Relaxed surfaces of Sr3Fe2O5F2 (I4/mmm)

Miller indices refer to the conventional cell with roughly a = 3.9 Å, c = 21.6 Å. A slab's termination, or an adsorbate's site, needn't be the most stable one. Unless it was free, the lattice is the bulk crystal's, which may come from another functional.

A (001) slab (4 F, 4 Fe, 10 O and 6 Sr atoms), relaxed in r2SCAN+U with the first 4 atoms held:
24
Lattice="5.5004 0 0 0 5.5004 0 0 0 24.3509" pbc="T T F"
O 0 0 12.175
Sr 2.75 0 12.175
Sr 0 2.75 12.175
O 2.75 2.75 12.175
F 0 0 7.797
F 2.75 2.75 7.797
Sr 2.75 0 8.461
Sr 0 2.75 8.461
O 1.375 1.375 10.013
O 4.125 1.375 10.013
O 1.375 4.125 10.013
O 4.125 4.125 10.013
Fe 0 0 10.271
Fe 2.75 2.75 10.271
Fe 0 0 14.08
Fe 2.75 2.75 14.08
O 1.375 1.375 14.338
O 4.125 1.375 14.338
O 1.375 4.125 14.338
O 4.125 4.125 14.338
Sr 2.75 0 15.89
Sr 0 2.75 15.89
F 0 0 16.554
F 2.75 2.75 16.554

A (316) slab (20 F, 20 Fe, 50 O and 30 Sr atoms), relaxed in r2SCAN+U with the first 46 atoms held:
120
Lattice="12.2993 0 0 4.9197 11.325 0 0 0 27.6003" pbc="T T F"
F 9.839 6.636 11.761
O 7.995 4.254 11.931
O 14.144 4.254 11.931
Sr 3.69 5.942 12
O 6.15 2.004 12.056
Sr 12.299 2.004 12.056
Sr 13.529 9.39 12.112
O 9.224 11.078 12.181
O 15.374 11.078 12.181
F 7.38 8.697 12.351
Fe 9.839 4.197 12.601
Fe 6.15 0.211 12.674
F 13.529 7.036 12.923
O 5.535 4.655 13.094
O 11.684 4.655 13.094
Sr 3.69 2.404 13.219
O 9.839 2.404 13.219
Sr 7.38 6.343 13.162
O 1.845 0.154 13.344
O 7.995 0.154 13.344
Sr 4.92 9.791 13.275
F 11.069 9.097 13.514
Fe 9.839 0.611 13.837
Fe 13.529 4.598 13.764
F 4.92 7.437 14.086
O 3.075 5.056 14.256
O 9.224 5.056 14.256
Sr 11.069 6.744 14.325
O 1.23 2.805 14.382
Sr 7.38 2.805 14.382
Sr 8.609 10.191 14.438
O 5.535 0.555 14.507
O 11.684 0.555 14.507
F 14.759 9.498 14.677
Fe 4.92 4.999 14.927
Fe 1.23 1.012 14.999
F 8.609 7.838 15.249
O 6.765 5.456 15.419
O 12.914 5.456 15.419
O 4.92 3.206 15.544
Sr 11.069 3.206 15.544
Sr 14.759 7.145 15.488
Sr 12.299 10.592 15.601
O 3.075 0.955 15.669
O 9.224 0.955 15.669
F 6.15 9.899 15.84
O 9.595 3.632 8.151
F 4.802 7.028 8.325
Fe 7.946 2.769 8.378
Sr 4.627 4.636 8.518
O 3.211 2.581 8.611
O 10.724 10.012 8.657
O 4.5 9.989 8.818
Sr 1.232 0.825 8.871
O 7.352 1.111 8.883
Sr 15.039 8.188 8.864
Fe 11.027 3.117 9.229
Fe 12.306 10.584 9.228
F 8.339 7.649 9.312
O 6.734 3.859 9.383
O 12.878 3.4 9.464
F 2.565 5.822 9.606
Sr 4.887 1.039 9.659
O 14.13 10.248 9.75
O 11.044 1.349 9.848
Sr 8.599 5.383 9.81
Sr 6.178 8.568 9.855
O 7.897 10.581 9.935
Fe 2.455 3.334 10.21
F 12.734 7.86 10.19
Fe 15.911 10.83 10.224
Sr 9.841 9.017 10.654
O 4.309 3.855 10.774
O 10.467 4.018 10.775
Sr 12.45 5.583 10.867
F 6.146 6.326 10.919
Sr 8.603 1.47 11.098
O 2.36 1.666 11.109
O 11.727 10.707 11.077
O 5.631 10.8 11.124
F 3.693 8.319 11.206
Fe 6.137 3.827 11.406
Fe 7.39 11.146 11.585
Fe 8.599 5.388 16.016
Fe 4.932 1.382 16.195
F 12.296 8.215 16.395
O 8.709 3.544 16.492
Sr 2.466 3.739 16.502
O 10.358 5.735 16.476
O 4.262 5.827 16.523
F 9.843 10.208 16.681
Sr 15.838 10.952 16.733
O 0.602 1.192 16.825
O 6.76 1.354 16.827
Sr 6.148 7.517 16.946
Fe 8.615 1.875 17.39
Fe 12.378 5.705 17.376
F 15.555 8.675 17.41
O 8.092 5.953 17.666
Sr 9.81 7.966 17.745
O 12.324 3.86 17.753
Sr 7.39 11.151 17.791
Sr 6.183 4.17 17.942
O 14.159 6.287 17.851
F 13.424 10.712 17.994
O 10.49 1.81 18.136
O 4.336 1.35 18.218
F 7.65 8.885 18.289
Fe 12.342 2.093 18.371
Fe 3.683 5.951 18.373
O 3.718 4.099 18.718
Sr 9.838 4.384 18.73
Sr 13.249 8.347 18.736
O 11.489 6.545 18.782
O 5.265 6.523 18.943
O 7.858 2.629 18.989
Sr 6.442 0.573 19.082
Fe 3.123 2.441 19.223
F 11.187 9.506 19.275
O 1.474 1.577 19.449

A (101) slab (12 F, 12 Fe, 30 O and 18 Sr atoms), relaxed in r2SCAN+U with the first 24 atoms held:
72
Lattice="7.7788 0 0 -1.9447 10.8823 0 0 0 26.468" pbc="T T F"
O 0 7.359 11.527
O 3.889 7.359 11.527
Fe 1.945 7.626 11.575
Fe 5.834 7.626 11.575
O 1.945 9.492 11.914
O 5.834 9.492 11.914
Fe 0 0.476 12.253
Fe 3.889 0.476 12.253
O 1.945 0.743 12.302
O 5.834 0.743 12.302
F 0 3.013 12.714
F 3.889 3.013 12.714
Sr 0 5.463 13.159
Sr 3.889 5.463 13.159
O 1.945 7.011 13.44
O 5.834 7.011 13.44
Sr 0 9.145 13.828
Sr 3.889 9.145 13.828
O 0 0.396 14.215
O 3.889 0.396 14.215
Sr 1.945 1.944 14.496
Sr 5.834 1.944 14.496
F 1.945 4.394 14.941
F 5.834 4.394 14.941
O 0.001 7.903 7.589
O 3.89 7.887 7.581
Fe 1.949 8.318 7.836
Fe 5.831 8.317 7.836
O 1.953 10.091 8.309
O 5.824 10.091 8.31
O 1.944 1.4 8.378
O 5.834 1.418 8.375
Fe -0.004 1.079 8.477
Fe 3.893 1.079 8.477
F 0.002 3.712 9.392
F 3.888 3.709 9.391
Sr 0 6.098 9.414
Sr 3.889 6.095 9.413
O 1.946 7.551 9.573
O 5.833 7.55 9.573
Sr 0 9.934 9.989
Sr 3.889 9.93 10.009
O -0.001 1.027 10.375
O 3.891 1.027 10.375
Sr 1.945 2.702 10.604
Sr 5.835 2.705 10.604
F 1.945 5.146 11.208
F 5.834 5.148 11.208
O 0 6.598 15.412
O 3.889 6.598 15.412
Fe 1.945 6.862 15.438
Fe 5.834 6.862 15.438
O 1.945 8.776 15.658
O 5.834 8.776 15.658
Fe 1.945 10.623 16.07
Fe 5.834 10.623 16.07
O 0 10.837 16.088
O 3.889 10.837 16.087
F 0 2.25 16.485
F 3.89 2.25 16.485
Sr 0 4.762 17.148
Sr 3.889 4.762 17.148
O 1.945 6.559 17.396
O 5.834 6.56 17.396
Sr 0 8.382 17.415
Sr 3.889 8.382 17.415
Sr 1.945 1.167 18.138
Sr 5.834 1.167 18.138
O 1.945 10.539 18.074
O 5.834 10.539 18.074
F 1.944 3.573 18.277
F 5.834 3.573 18.277

A (103) slab (12 F, 12 Fe, 30 O and 18 Sr atoms), relaxed in r2SCAN+U with the first 26 atoms held:
72
Lattice="7.7788 0 0 1.9446 12.1934 0 0 0 25.6459" pbc="T T F"
Sr 3.889 7.541 11.115
Sr 7.779 7.541 11.115
F 3.889 0.208 11.549
F 7.779 0.208 11.549
O 3.889 4.706 11.785
O 7.779 4.706 11.785
Fe 1.945 4.945 11.916
Fe 5.834 4.945 11.916
O 1.945 9.445 12.153
O 5.834 9.445 12.153
Sr 3.889 2.394 12.74
Sr 7.779 2.394 12.74
O 1.945 6.611 12.823
O 5.834 6.611 12.823
Sr 3.889 10.827 12.906
Sr 7.779 10.827 12.906
O 1.945 3.776 13.493
O 5.834 3.776 13.493
Fe 1.945 8.276 13.73
Fe 5.834 8.276 13.73
O 3.889 8.515 13.86
O 7.779 8.515 13.86
F 1.945 0.82 14.097
F 5.834 0.82 14.097
Sr 3.889 5.68 14.531
Sr 7.779 5.68 14.531
O 7.78 6.606 8.069
Sr 7.779 9.562 8.053
O 3.889 6.394 8.155
Fe 1.978 6.72 8.543
Fe 5.802 6.707 8.547
F 3.886 1.879 8.575
F 7.78 1.881 8.571
O 6.017 11.129 8.66
O 9.538 11.135 8.661
Sr 1.945 0.281 9.088
Sr 3.873 4.068 9.419
Sr 7.796 4.06 9.423
Sr 5.831 0.498 9.516
O 1.891 8.296 9.488
O 5.886 8.282 9.498
O 1.923 5.512 9.972
O 5.856 5.478 9.96
Fe 1.997 10.105 10.239
Fe 5.78 10.1 10.239
O 7.778 10.209 10.474
O 3.889 10.404 10.466
F 5.842 2.735 10.735
F 1.937 2.761 10.683
F 1.937 10.486 14.91
F 5.842 10.46 14.963
O 3.89 2.817 15.179
O 7.78 3.012 15.172
Fe 1.999 3.121 15.407
Fe 5.782 3.116 15.407
O 1.922 7.743 15.686
O 5.856 7.709 15.673
Sr 7.782 0.53 16.13
O 1.893 4.939 16.148
O 5.888 4.926 16.158
Sr 3.906 9.153 16.227
Sr 7.761 9.162 16.223
Sr 3.89 0.747 16.558
O 1.762 2.092 16.986
O 6.02 2.086 16.984
Fe 1.977 6.514 17.098
Fe 5.801 6.502 17.102
F 3.893 11.342 17.071
F 7.778 11.34 17.075
O 3.89 6.827 17.491
Sr 7.779 3.659 17.593
O 7.778 6.615 17.577

A (314) slab (20 F, 20 Fe, 50 O and 30 Sr atoms), relaxed in r2SCAN+U with the first 48 atoms held:
120
Lattice="11.0547 0 0 1.3684 12.2229 0 0 0 27.0376" pbc="T T F"
Fe 8.534 11.421 11.296
Sr 2.94 8.334 11.36
F 2.966 2.143 11.524
O 0.39 0.575 11.607
O 1.074 6.687 11.607
Sr 9.686 5.104 11.721
O 10.37 11.215 11.721
O 7.244 3.521 11.835
O 7.928 9.632 11.835
F 5.352 8.064 11.917
Sr 5.377 1.873 12.082
Fe 12.207 11.009 12.145
Fe 7.85 7.784 12.495
Sr 2.256 4.698 12.559
F 3.651 10.73 12.723
O 0.39 3.05 12.806
O 1.074 9.162 12.806
Sr 9.002 1.467 12.919
O 9.686 7.579 12.919
O 7.244 5.996 13.033
O 7.928 12.107 13.033
F 4.667 4.428 13.116
Fe 11.523 7.373 13.344
Sr 6.062 10.46 13.28
Fe 7.165 4.148 13.694
Sr 1.572 1.062 13.757
F 2.966 7.093 13.922
O 11.444 5.526 14.004
O 12.129 11.637 14.004
O 9.002 3.943 14.118
Sr 9.686 10.054 14.118
O 6.56 2.36 14.232
O 7.244 8.471 14.232
F 3.983 0.792 14.315
Fe 10.839 3.737 14.543
Sr 5.377 6.824 14.479
Fe 6.481 0.512 14.892
Sr 2.256 9.648 14.956
F 2.282 3.457 15.12
O 10.76 1.889 15.203
O 11.444 8.001 15.203
O 8.318 0.306 15.317
Sr 9.002 6.418 15.317
O 6.56 4.835 15.431
O 7.244 10.946 15.431
F 4.667 9.378 15.513
Fe 10.155 0.101 15.741
Sr 4.693 3.187 15.678
O 2.883 9.407 7.261
Sr 3.384 7.164 7.635
O 8.259 8.042 8.005
O 1.922 5.195 8.128
Fe 9.217 9.642 8.094
O 10.963 10.22 8.179
O 8.331 2.021 8.37
Sr 10.301 3.699 8.425
Sr 6.143 0.811 8.548
F 3.735 1.048 8.492
Fe 1.655 9.604 8.516
F 5.38 6.986 8.94
Fe 8.529 6.492 8.994
Sr 2.953 3.294 9.174
O 0.797 1.784 9.313
O 8 4.702 9.277
O 1.684 7.827 9.251
O 8.332 10.861 9.285
Sr 9.647 0.178 9.432
O 10.339 6.144 9.361
Fe 1.155 6.023 9.646
F 5.405 3.042 9.711
Sr 6.59 9.033 9.738
F 4.359 9.698 9.858
Fe 7.856 2.865 10.044
Sr 3.727 11.981 10.14
O 1.707 10.437 10.314
O 0.948 4.083 10.487
F 3.539 5.445 10.581
O 7.293 1.029 10.669
O 9.645 2.701 10.729
O 7.985 7.144 10.674
Sr 10.547 8.632 10.667
Sr 5.993 5.463 10.83
Fe 0.443 2.386 11.016
F 6.037 11.853 10.993
Fe 7.191 9.136 16.021
F 2.965 11.891 16.045
Sr 1.64 6.059 16.208
O 9.043 8.821 16.309
Sr 8.141 2.889 16.371
O 10.703 4.377 16.363
O 11.395 10.492 16.368
F 4.095 6.076 16.456
O 6.686 7.438 16.551
O 5.927 1.084 16.723
Sr 5.275 11.763 16.898
Fe 10.832 8.657 16.994
F 3.274 1.823 17.18
Sr 1.043 2.489 17.299
F 2.229 8.479 17.326
Fe 6.479 5.499 17.392
Sr 9.041 11.343 17.605
O 8.35 5.377 17.676
O 6.836 9.737 17.724
O 10.356 0.66 17.753
O 5.949 3.694 17.786
O 10.688 6.82 17.76
Sr 4.68 8.228 17.864
Fe 10.159 5.029 18.043
F 2.253 4.535 18.098
Fe 5.979 1.917 18.521
F 3.898 10.473 18.546
Sr 1.491 10.711 18.49
Sr 8.388 7.822 18.612
O 10.357 9.5 18.667
O 7.726 1.301 18.859
Fe 9.472 1.88 18.944
O 5.711 6.326 18.91
O 10.429 3.479 19.033
Sr 4.249 4.357 19.402
O 4.75 2.114 19.777

A (318) slab (20 F, 20 Fe, 50 O and 30 Sr atoms), relaxed in r2SCAN+U with the first 48 atoms held:
120
Lattice="12.2993 0 0 3.6897 11.7833 0 0 0 27.0419" pbc="T T F"
Sr 4.92 2.221 11.4
O 3.075 3.907 11.498
O 9.225 3.907 11.498
Fe 3.69 8.371 11.519
F 12.299 11.228 11.478
O 7.38 6.135 11.845
Sr 13.529 6.135 11.845
F 2.46 1.041 12.211
Fe 11.069 3.898 12.17
O 5.535 8.362 12.191
O 11.684 8.362 12.191
Sr 9.839 10.049 12.289
Sr 8.61 1.707 12.517
O 6.765 3.394 12.616
O 12.914 3.394 12.616
Fe 7.38 7.858 12.636
F 3.69 10.715 12.596
Sr 4.92 5.621 12.962
O 11.069 5.621 12.962
F 6.15 0.527 13.329
Fe 2.46 3.384 13.288
O 3.075 7.848 13.309
O 9.225 7.848 13.309
Sr 13.529 9.535 13.407
Sr 12.299 1.194 13.635
O 4.305 2.88 13.733
O 10.454 2.88 13.733
F 7.38 10.201 13.713
Fe 11.069 7.344 13.754
O 2.46 5.108 14.08
Sr 8.61 5.108 14.08
F 9.84 0.014 14.446
Fe 6.15 2.871 14.406
O 6.765 7.335 14.426
O 12.914 7.335 14.426
Sr 4.92 9.022 14.525
Sr 3.69 0.68 14.753
F 11.069 9.688 14.831
O 1.845 2.367 14.851
O 7.995 2.367 14.851
Fe 2.46 6.831 14.872
O 6.15 4.594 15.197
Sr 12.299 4.594 15.197
Fe 9.84 2.357 15.523
O 4.305 6.821 15.544
O 10.454 6.821 15.544
Sr 8.61 8.508 15.642
F 4.92 11.284 15.564
O 10.818 4.866 7.798
Sr 5.785 4.015 8.079
Fe 9.171 5.705 8.105
O 4.447 5.924 8.347
F 9.789 0.739 8.558
O 8.591 7.312 8.762
Sr 2.45 7.586 8.755
O 7.031 9.731 8.763
Fe 12.239 5.269 8.935
O 13.116 9.683 8.934
F 3.874 2.827 9.049
O 7.953 4.507 8.965
O 1.801 5.032 9.12
Sr 11.411 11.458 9.102
Sr 9.837 2.964 9.297
Fe 8.614 9.124 9.289
Sr 6.11 7.375 9.584
F 0.939 0.393 9.76
O 12.209 6.954 9.751
Fe 3.666 4.97 9.883
O 10.434 9.432 9.852
O 4.203 9.099 9.955
F 7.41 1.877 10.085
Sr 14.819 11.052 10.107
Sr 1.426 2.658 10.279
O 11.718 4.15 10.35
Fe 12.213 8.76 10.279
O 5.562 4.484 10.4
F 8.67 11.667 10.697
O 3.577 6.573 10.906
Sr 6.243 10.648 10.864
Fe 7.373 4.402 11.025
Sr 9.812 6.767 10.954
O 8.044 8.785 11.106
O 14.23 8.744 11.15
F 10.868 1.474 11.262
F 14.961 9.254 15.78
O 5.486 1.943 15.936
O 11.599 1.985 15.892
Fe 6.156 6.327 16.017
Sr 3.718 3.962 16.088
O 9.953 4.156 16.136
Sr 7.286 0.081 16.177
F 8.549 10.845 16.344
O 7.968 6.245 16.642
O 14.111 6.579 16.692
Fe 1.316 1.969 16.763
Sr 12.104 8.07 16.763
Sr 14.699 11.46 16.935
F 6.12 8.851 16.956
O 9.327 1.63 17.087
O 3.096 1.296 17.19
Fe 9.863 5.759 17.159
O 1.321 3.774 17.291
F 12.59 10.336 17.281
Sr 7.419 3.354 17.458
Sr 3.692 7.765 17.745
Fe 4.916 1.605 17.753
O 11.729 5.697 17.922
Sr 5.808 11.054 17.94
F 9.655 7.901 17.993
O 0.414 1.045 18.108
Fe 13.59 5.46 18.107
O 5.577 6.222 18.077
O 6.499 0.997 18.279
Sr 11.08 3.142 18.287
O 4.939 3.417 18.28
F 3.74 9.989 18.484
O 9.082 4.805 18.695
Fe 4.359 5.024 18.937
Sr 7.744 6.714 18.963
O 2.711 5.863 19.244

A (101) slab (12 F, 12 Fe, 30 O and 18 Sr atoms), relaxed in r2SCAN+U with the first 26 atoms held:
72
Lattice="7.7788 0 0 -1.9447 10.8823 0 0 0 26.8803" pbc="T T F"
Sr 0 9.84 11.527
Sr 3.889 9.84 11.527
O 0 1.091 11.914
O 3.889 1.091 11.914
Sr 1.945 2.639 12.196
Sr 5.834 2.639 12.196
F 1.945 5.089 12.64
F 5.834 5.089 12.64
O 0 7.359 13.053
O 3.889 7.359 13.053
Fe 1.945 7.626 13.101
Fe 5.834 7.626 13.101
O 1.945 9.492 13.44
O 5.834 9.492 13.44
Fe 0 0.476 13.779
Fe 3.889 0.476 13.779
O 1.945 0.743 13.828
O 5.834 0.743 13.828
F 0 3.013 14.24
F 3.889 3.013 14.24
Sr 0 5.463 14.685
Sr 3.889 5.463 14.685
O 1.945 7.011 14.966
O 5.834 7.011 14.966
Sr 0 9.145 15.354
Sr 3.889 9.145 15.354
Sr -0.004 10.837 8.016
O 0.175 1.896 8.108
O 3.712 1.882 8.102
Sr 5.83 3.032 8.232
Sr 1.948 3.394 8.725
O -0.038 8.18 8.877
O 3.909 7.998 9.062
F 1.913 5.788 9.194
F 5.843 5.229 9.324
Fe 1.979 8.261 9.317
Fe 5.799 8.333 9.317
O 1.889 10.125 9.59
O 5.876 10.165 9.629
Fe 3.937 1.125 9.92
Fe -0.047 1.158 9.932
O 5.83 1.531 10.027
O 1.948 1.288 10.067
F 0.218 3.643 10.595
F 3.667 3.648 10.585
Sr -0.025 6.083 10.795
Sr 3.912 6.079 10.801
O 5.861 7.74 11.1
O 1.915 7.784 11.125
O 0.03 0.318 15.755
O 3.863 0.362 15.78
Sr 1.97 2.019 16.086
Sr 5.812 2.023 16.079
F 1.727 4.459 16.285
F 6.056 4.454 16.295
O -0.004 6.814 16.814
O 3.894 6.571 16.853
Fe 1.992 6.945 16.948
Fe 5.786 6.977 16.961
O 1.903 8.82 17.251
O 5.89 8.859 17.291
F 3.88 2.873 17.556
Fe 1.979 10.652 17.564
Fe 5.8 10.724 17.563
F 0.032 2.314 17.687
O 5.815 0.104 17.819
O 0.039 10.804 18.004
Sr -0.003 4.709 18.155
Sr 3.894 5.07 18.649
O 1.77 6.206 18.773
O 6.011 6.22 18.779
Sr 0.004 8.147 18.864

A (312) slab (20 F, 20 Fe, 50 O and 30 Sr atoms, net moment 2 μB), relaxed in r2SCAN+U with the first 43 atoms held:
120
Lattice="11.0547 0 0 2.7368 11.991 0 0 0 27.6189" pbc="T T F"
F 6.036 2.407 11.713
Sr 8.114 8.24 11.797
O 2.442 5.12 11.861
O 3.811 11.115 11.861
Fe 8.534 1.837 12.008
O 10.37 1.418 12.224
Sr 11.739 7.413 12.224
Fe 1.153 0.998 12.44
O 8.612 3.711 12.588
O 9.981 9.707 12.588
F 3.651 0.428 12.735
Sr 4.309 6.586 12.651
F 6.72 6.036 12.935
Sr 8.799 11.869 13.019
O 1.758 2.753 13.082
O 3.127 8.748 13.082
Fe 9.218 5.465 13.23
O 11.055 5.046 13.446
Sr 12.423 11.042 13.446
Fe 1.837 4.627 13.662
O 7.928 1.344 13.809
O 9.297 7.34 13.809
Sr 4.993 10.214 13.873
F 4.335 4.057 13.957
Sr 6.746 3.506 14.241
F 7.404 9.664 14.157
O 1.074 0.386 14.304
O 2.442 6.381 14.304
Fe 9.902 9.094 14.451
Sr 10.37 2.679 14.668
O 11.739 8.675 14.668
Fe 2.521 8.255 14.884
O 8.612 4.973 15.031
O 9.981 10.968 15.031
Sr 2.94 1.852 15.095
F 5.019 7.685 15.179
F 5.352 1.302 15.379
O 1.758 4.014 15.526
Sr 7.43 7.135 15.463
O 3.127 10.01 15.526
Fe 7.85 0.731 15.673
O 9.686 0.312 15.89
Sr 11.055 6.308 15.89
F 8.241 1.784 7.445
Sr 4.205 3.974 7.913
O 10.205 7.479 7.892
O 3.491 6.196 8.282
Sr 8.78 9.231 8.331
F 6.449 9.719 8.275
O 11.12 2.017 8.444
Fe 9.461 2.842 8.467
O 3.62 1.549 8.583
F 6.284 3.386 8.745
Sr 12.324 8.462 8.785
Fe 1.895 2.136 8.927
O 9.488 4.62 8.883
Sr 4.988 7.9 9.052
O 10.713 10.764 9.053
Sr 6.709 1.03 9.296
O 2.332 3.884 9.441
Fe 10.018 6.376 9.35
O 3.53 9.966 9.357
F 7.353 7.22 9.557
Sr 10.377 0.036 9.908
Fe 2.59 5.79 9.932
O 11.815 6.29 9.923
Sr 5.659 11.272 10.031
O 8.691 2.277 10.106
O 10.018 8.602 10.304
Sr 7.432 4.663 10.511
F 8.086 10.958 10.484
O 1.705 1.405 10.636
F 4.98 5.081 10.625
O 3.148 7.537 10.656
Fe 10.545 10.237 10.827
Sr 11.169 3.924 11.048
O 12.374 9.784 11.143
Fe 3.185 9.395 11.213
O 9.376 6.068 11.306
O 7.911 0.03 11.382
Sr 3.655 2.99 11.478
F 5.713 8.905 11.453
F 5.655 11.109 16.135
Fe 3.25 11.873 16.141
O 7.871 2.575 16.324
Sr 3.613 5.38 16.345
O 9.429 8.62 16.279
F 6.188 5.058 16.548
O 2.337 7.669 16.732
Sr 7.99 10.763 16.726
O 1.158 1.616 16.75
O 10.36 4.032 16.932
Fe 8.491 4.308 16.889
Sr 11.664 10.021 16.915
O 7.24 0.099 17.418
Fe 1.099 3.497 17.368
Sr 4.407 8.964 17.429
F 3.676 3.033 17.465
F 6.743 8.326 17.594
O 8.711 6.355 17.713
Sr 5.993 2.187 18.059
O 1.623 5.298 18.108
Fe 9.361 8.127 18.097
O 3.442 11.18 18.12
F 4.496 6.532 18.287
F 4.346 0.377 18.362
Fe 1.891 7.16 18.487
O 11.092 7.546 18.503
Sr 9.315 1.62 18.584
O 8.003 3.965 18.736
Sr 2.113 1.01 18.845
Sr 6.671 6 18.823
O 9.07 9.776 18.883
O 11.538 2.837 19.122
Sr 10.441 5.04 19.233
O 11.827 11.167 19.288
Fe 9.956 11.432 19.281
Fe 2.355 10.246 19.392
O 2.825 8.454 19.45
O 7.051 1.111 19.912

A (105) slab (16 F, 16 Fe, 40 O and 24 Sr atoms), relaxed in r2SCAN+U with the first 34 atoms held:
96
Lattice="7.7788 0 0 -1.9448 14.4633 0 0 0 26.9535" pbc="T T F"
F 0 7.31 11.908
F 3.889 7.31 11.908
O 0 10.325 12.019
O 3.889 10.325 12.019
O 0 13.238 12.037
O 3.889 13.238 12.037
O 1.945 1.687 12.055
O 5.834 1.687 12.055
F 1.945 4.703 12.167
F 5.834 4.703 12.167
Sr 0 2.852 13.113
Sr 3.89 2.852 13.113
Fe 1.945 0.179 13.312
Fe 5.834 0.179 13.312
O 0 0.38 13.495
O 3.89 0.38 13.495
O 1.945 9.018 13.459
O 5.834 9.018 13.459
Sr 1.945 11.931 13.477
Sr 5.834 11.931 13.477
Fe 0 9.219 13.642
Fe 3.889 9.219 13.642
Sr 1.945 6.546 13.84
Sr 5.834 6.546 13.84
F 0 4.695 14.787
F 3.89 4.695 14.787
O 0 7.711 14.898
O 3.889 7.711 14.898
O 0 10.623 14.916
O 3.889 10.623 14.916
O 0 13.536 14.935
O 3.889 13.536 14.935
F 1.945 2.088 15.046
F 5.834 2.088 15.046
O 5.834 14.302 7.406
O 1.945 14.118 7.462
Fe 0.025 14.373 7.955
Fe 3.865 14.372 7.955
Sr 0 2.803 8.11
Sr 1.943 11.655 8.24
Sr 5.836 11.653 8.242
F -0.004 10.123 8.934
F 3.893 10.114 8.95
O 1.761 4.198 9.049
O 6.018 4.196 9.05
O -0.02 12.855 9.032
O 3.909 12.851 9.028
O 1.865 1.255 9.198
O 5.914 1.252 9.2
F 5.82 7.049 9.68
F 1.958 7.051 9.682
Sr 3.89 5.462 9.886
Sr -0.001 5.545 10.22
Fe 1.993 2.859 10.348
Fe 5.786 2.858 10.35
O 0 2.883 10.621
O 3.889 3.029 10.647
O 5.834 11.641 10.6
O 1.945 11.66 10.595
Sr 3.889 0.293 10.728
Sr 0.001 0.266 10.785
Fe -0.002 11.811 10.8
Fe 3.891 11.814 10.798
Sr 1.959 9.044 10.955
Sr 5.82 9.041 10.957
Sr -0.014 0.354 15.999
Sr 3.904 0.357 15.997
Sr 1.944 9.132 16.168
Sr 5.835 9.106 16.225
Fe 3.888 12.048 16.155
Fe 0.002 12.051 16.154
O 5.834 6.369 16.306
O 1.944 6.515 16.332
O 1.945 12.22 16.354
O 5.834 12.201 16.358
Fe -0.048 6.539 16.606
Fe 3.938 6.54 16.604
Sr 1.946 3.853 16.733
Sr 5.833 3.936 17.067
F -0.014 2.347 17.271
F 3.903 2.349 17.273
O 0.08 8.143 17.755
O 3.81 8.146 17.754
O 0.184 5.2 17.905
O 3.706 5.202 17.904
O 0.02 11.006 17.922
O 3.87 11.01 17.925
F 0.005 13.739 18.019
F 3.885 13.747 18.004
Sr 1.943 12.208 18.711
Sr 5.836 12.207 18.714
Sr 1.945 6.595 18.844
Fe -0.025 9.488 18.998
Fe 3.914 9.49 18.998
O 1.945 9.56 19.548
O 5.834 9.744 19.491

A (110) slab (8 F, 8 Fe, 20 O and 12 Sr atoms), relaxed in r2SCAN+U with the first 20 atoms held:
48
Lattice="5.5004 0 0 -2.7502 10.7071 0 0 0 26.4008" pbc="T T F"
O 0 0 11.825
Sr 2.75 0 11.825
Fe 0 1.896 11.825
Sr 2.75 3.742 11.825
F 0 4.475 11.825
F 2.75 6.232 11.825
Sr 0 6.965 11.825
Fe 2.75 8.811 11.825
O 1.375 2.168 13.2
O 4.125 2.168 13.2
O -1.375 8.539 13.2
O 1.375 8.539 13.2
Sr 0 0 14.575
O 2.75 0 14.575
Fe 2.75 1.896 14.575
Sr 0 3.742 14.575
F 2.75 4.475 14.575
F 0 6.232 14.575
Sr 2.75 6.965 14.575
Fe 0 8.811 14.575
O 4.107 2.051 7.936
O 1.357 8.656 7.936
Sr 5.29 0 8.957
Sr -0.249 3.792 9.105
Sr 2.501 6.915 9.105
O 2.403 0 9.219
Fe 2.786 1.84 9.152
Fe 0.036 8.867 9.152
F 2.902 4.536 9.37
F 0.152 6.171 9.37
O 1.24 2.3 10.249
O -1.51 8.407 10.249
O 4.015 2.032 10.596
O 1.265 8.675 10.596
O 1.265 2.032 15.805
O -1.485 8.675 15.805
O 3.99 2.3 16.152
O 1.24 8.407 16.152
F 0.152 4.536 17.03
F 2.902 6.171 17.03
O 5.153 0 17.182
Fe 0.036 1.84 17.249
Fe 2.786 8.867 17.249
Sr 2.501 3.792 17.296
Sr -0.249 6.915 17.296
Sr 2.54 0 17.443
O 1.357 2.051 18.465
O -1.393 8.656 18.465
